Relaxed crystal structures

Mn3Ge (I4/mmm), relaxed in PBE:
{"group": "I4/mmm", "cell": {"a": 3.736, "c": 7.099}, "sites": [["Ge", "2a", 0, 0, 0], ["Mn", "2b", 0, 0, 0.5], ["Mn", "4d", 0, 0.5, 0.25]]}

Rh2CoSn (I4/mmm), relaxed in PBE:
{"group": "I4/mmm", "cell": {"a": 4.069, "c": 7.183}, "sites": [["Co", "2a", 0, 0, 0], ["Sn", "2b", 0, 0, 0.5], ["Rh", "4d", 0, 0.5, 0.25]]}

Rh2CoSb (I4/mmm), relaxed in PBE:
{"group": "I4/mmm", "cell": {"a": 4.017, "c": 7.341}, "sites": [["Co", "2a", 0, 0, 0], ["Sb", "2b", 0, 0, 0.5], ["Rh", "4d", 0, 0.5, 0.25]]}

CoPt2Zn (I4/mmm), relaxed in PBE:
{"group": "I4/mmm", "cell": {"a": 3.927, "c": 7.304}, "sites": [["Co", "2a", 0, 0, 0], ["Zn", "2b", 0, 0, 0.5], ["Pt", "4d", 0, 0.5, 0.25]]}

NiPd3 (I4/mmm), relaxed in PBE:
{"group": "I4/mmm", "cell": {"a": 3.858, "c": 7.726}, "sites": [["Ni", "2a", 0, 0, 0], ["Pd", "2b", 0, 0, 0.5], ["Pd", "4d", 0, 0.5, 0.25]]}

NiPd2Pt (I4/mmm), relaxed in PBE:
{"group": "I4/mmm", "cell": {"a": 3.857, "c": 7.764}, "sites": [["Ni", "2a", 0, 0, 0], ["Pt", "2b", 0, 0, 0.5], ["Pd", "4d", 0, 0.5, 0.25]]}

Ni3Cu (I4/mmm), relaxed in PBE:
{"group": "I4/mmm", "cell": {"a": 3.549, "c": 7.061}, "sites": [["Cu", "2a", 0, 0, 0], ["Ni", "2b", 0, 0, 0.5], ["Ni", "4d", 0, 0.5, 0.25]]}

CrMnPt2 (I4/mmm), relaxed in PBE:
{"group": "I4/mmm", "cell": {"a": 3.895, "c": 7.588}, "sites": [["Mn", "2a", 0, 0, 0], ["Cr", "2b", 0, 0, 0.5], ["Pt", "4d", 0, 0.5, 0.25]]}

Ni2PdPt (I4/mmm), relaxed in PBE:
{"group": "I4/mmm", "cell": {"a": 3.838, "c": 7.231}, "sites": [["Pd", "2a", 0, 0, 0], ["Pt", "2b", 0, 0, 0.5], ["Ni", "4d", 0, 0.5, 0.25]]}

Mn3Sb (I4/mmm), relaxed in PBE:
{"group": "I4/mmm", "cell": {"a": 3.82, "c": 7.756}, "sites": [["Sb", "2a", 0, 0, 0], ["Mn", "2b", 0, 0, 0.5], ["Mn", "4d", 0, 0.5, 0.25]]}
